Relaxed point defects in NbGa3 (I4/mmm)

Each is one defect in a periodic cell, named by the atoms that it adds and removes. Nearby atoms may have rearranged, and its site needn't be the most stable one. Unless it was free, the lattice is the bulk crystal's, which may come from another functional.

Tl in place of one Nb atom (Ga48Nb15Tl), relaxed in r2SCAN:
64
Lattice="7.582 7.582 0 0 -7.582 8.7212 15.164 -15.164 17.4425" pbc="T T T"
Tl 0 0 0
Ga 1.944 1.944 0
Nb 3.791 3.791 0
Ga 5.638 5.638 0
Ga 1.993 0 2.233
Ga 3.81 1.916 2.177
Ga 5.666 3.772 2.177
Ga 7.582 5.589 2.233
Nb 1.89 -1.89 4.337
Ga 0 -3.791 4.361
Ga 3.791 -3.791 4.361
Nb 5.692 -1.89 4.384
Ga 3.791 0 4.361
Ga 7.582 0 4.443
Nb 9.472 1.89 4.384
Ga 3.81 -5.666 6.544
Ga 5.666 -3.81 6.544
Ga 7.582 -1.993 6.488
Ga 9.575 0 6.488
Nb 3.802 -7.582 8.721
Nb 7.582 -7.582 8.721
Ga 5.693 -5.693 8.721
Ga 9.471 -5.693 8.721
Nb 7.582 -3.802 8.721
Nb 11.373 -3.791 8.721
Ga 9.526 -1.944 8.721
Ga 13.275 -1.889 8.721
Ga 7.582 -9.473 10.917
Ga 5.691 -7.582 10.917
Ga 9.473 -7.582 10.917
Ga 7.582 -5.691 10.917
Ga 11.354 -5.666 10.898
Ga 9.498 -3.81 10.898
Ga 13.248 -3.772 10.898
Ga 11.392 -1.916 10.898
Ga 7.582 -11.373 13.082
Ga 11.373 -11.373 13.082
Nb 9.472 -9.472 13.105
Ga 11.373 -7.582 13.082
Nb 13.274 -5.692 13.058
Ga 15.164 -9.473 15.246
Ga 13.273 -7.582 15.246
Ga 17.055 -7.582 15.246
Ga 15.164 -5.691 15.246
Ga 11.354 -13.248 15.265
Ga 9.498 -11.392 15.265
Ga 13.248 -11.354 15.265
Ga 11.392 -9.498 15.265
Nb 11.362 -15.164 17.442
Ga 13.22 -13.22 17.442
Nb 15.164 -11.362 17.442
Ga 17.053 -9.471 17.442
Ga 17.08 -11.354 19.62
Ga 18.936 -9.498 19.62
Ga 13.171 -15.164 19.676
Ga 15.164 -13.171 19.676
Ga 15.164 -15.164 21.721
Nb 13.274 -17.054 21.78
Nb 17.054 -13.274 21.78
Nb 20.856 -13.274 21.827
Ga 15.164 -20.753 23.93
Ga 20.753 -15.164 23.93
Ga 17.08 -18.936 23.987
Ga 18.936 -17.08 23.987

One Nb vacancy (Ga48Nb15), relaxed in r2SCAN:
63
Lattice="7.582 7.582 0 0 -7.582 8.7212 15.164 -15.164 17.4425" pbc="T T T"
Ga 1.788 1.786 0.001
Nb 3.795 3.793 0.001
Ga 5.8 5.799 0.001
Ga 0.004 -1.881 2.169
Ga 1.886 0.002 2.166
Ga 3.792 1.906 2.166
Ga 5.681 3.796 2.167
Nb 1.896 -1.889 4.347
Ga 0.004 -3.788 4.363
Ga 3.795 -3.79 4.363
Nb 5.693 -1.89 4.375
Ga 3.795 0.003 4.363
Ga 7.586 0.002 4.403
Nb 9.477 1.894 4.376
Ga 0.004 -5.696 6.555
Ga 3.793 -5.676 6.558
Ga 1.909 -3.791 6.558
Ga 5.681 -3.787 6.558
Ga 3.798 -1.902 6.557
Ga 7.586 -1.882 6.555
Ga 5.705 0.002 6.556
Ga 9.468 0.003 6.557
Nb 3.782 -7.579 8.722
Nb 7.586 -7.58 8.722
Ga 5.684 -5.677 8.725
Ga 9.488 -5.678 8.723
Nb 7.586 -3.774 8.722
Ga 13.265 -1.901 8.722
Ga 9.371 -1.783 8.724
Ga 7.586 -9.482 10.913
Ga 5.683 -7.58 10.913
Ga 9.489 -7.579 10.913
Ga 7.586 -5.678 10.914
Ga 11.38 -5.676 10.887
Ga 9.491 -3.788 10.888
Ga 13.263 -3.791 10.888
Ga 11.374 -1.903 10.887
Ga 7.586 -11.37 13.083
Ga 11.376 -11.371 13.083
Nb 9.477 -9.471 13.097
Ga 11.377 -7.579 13.084
Nb 13.276 -5.688 13.069
Ga 7.586 -13.26 15.253
Ga 11.38 -13.257 15.279
Ga 9.491 -11.369 15.279
Ga 13.263 -11.372 15.279
Ga 11.373 -9.484 15.28
Ga 15.168 -9.482 15.253
Ga 13.265 -7.58 15.253
Ga 17.071 -7.58 15.253
Nb 11.391 -15.161 17.444
Ga 13.384 -13.377 17.444
Nb 11.377 -11.371 17.443
Nb 15.168 -11.385 17.444
Ga 17.071 -9.482 17.445
Ga 13.286 -15.162 19.61
Ga 15.168 -13.278 19.612
Ga 17.073 -11.373 19.609
Ga 18.961 -9.484 19.609
Nb 13.275 -17.054 21.79
Ga 15.168 -15.162 21.766
Nb 17.059 -13.271 21.79
Nb 20.858 -13.27 21.817

One Ga vacancy (Ga47Nb16), relaxed in r2SCAN:
63
Lattice="7.582 7.582 0 0 -7.582 8.7212 15.164 -15.164 17.4425" pbc="T T T"
Nb 3.791 3.791 0
Ga 3.796 1.89 2.178
Ga 5.692 3.786 2.178
Ga 3.791 -3.791 4.361
Nb 1.928 -1.928 4.361
Nb 5.694 -1.888 4.361
Ga 7.582 0 4.361
Nb 5.694 1.888 4.361
Nb 9.47 1.888 4.361
Ga 5.692 -3.786 6.543
Ga 11.368 1.89 6.543
Ga 7.582 -1.896 6.551
Ga 9.478 0 6.551
Nb 3.791 -7.582 8.721
Ga 5.692 -5.692 8.658
Nb 7.582 -3.791 8.721
Nb 11.373 -3.791 8.721
Ga 9.472 -1.89 8.785
Ga 3.796 -9.472 10.9
Ga 5.686 -7.582 10.891
Ga 9.478 -7.582 10.891
Ga 7.582 -5.686 10.891
Ga 11.368 -5.692 10.9
Ga 9.472 -3.796 10.9
Ga 13.274 -3.786 10.9
Ga 15.164 -1.896 10.891
Ga 11.373 -11.373 13.082
Nb 9.47 -9.47 13.082
Nb 13.236 -9.51 13.082
Ga 11.39 -7.582 13.082
Nb 13.236 -5.654 13.082
Nb 17.092 -5.654 13.082
Ga 15.164 -3.808 13.082
Ga 15.164 -9.426 15.157
Ga 13.32 -7.582 15.157
Ga 17.008 -7.582 15.157
Ga 15.164 -5.738 15.157
Ga 9.472 -11.368 15.264
Ga 13.274 -11.378 15.264
Ga 11.368 -9.472 15.264
Ga 18.96 -5.692 15.264
Nb 11.373 -15.164 17.442
Ga 9.472 -13.274 17.379
Nb 15.164 -11.373 17.442
Ga 13.274 -9.472 17.379
Ga 17.054 -9.472 17.379
Nb 15.164 -7.582 17.433
Nb 15.164 -15.164 17.452
Ga 13.274 -13.274 17.506
Ga 17.054 -13.274 17.506
Ga 20.856 -9.472 17.506
Ga 11.368 -17.054 19.621
Ga 17.054 -11.368 19.621
Ga 15.164 -17.008 19.728
Ga 13.32 -15.164 19.728
Ga 17.008 -15.164 19.728
Ga 15.164 -13.32 19.728
Ga 15.164 -18.938 21.803
Ga 18.938 -15.164 21.803
Ga 15.164 -20.85 23.994
Ga 17.054 -18.96 23.985
Ga 18.96 -17.054 23.985
Ga 20.85 -15.164 23.994
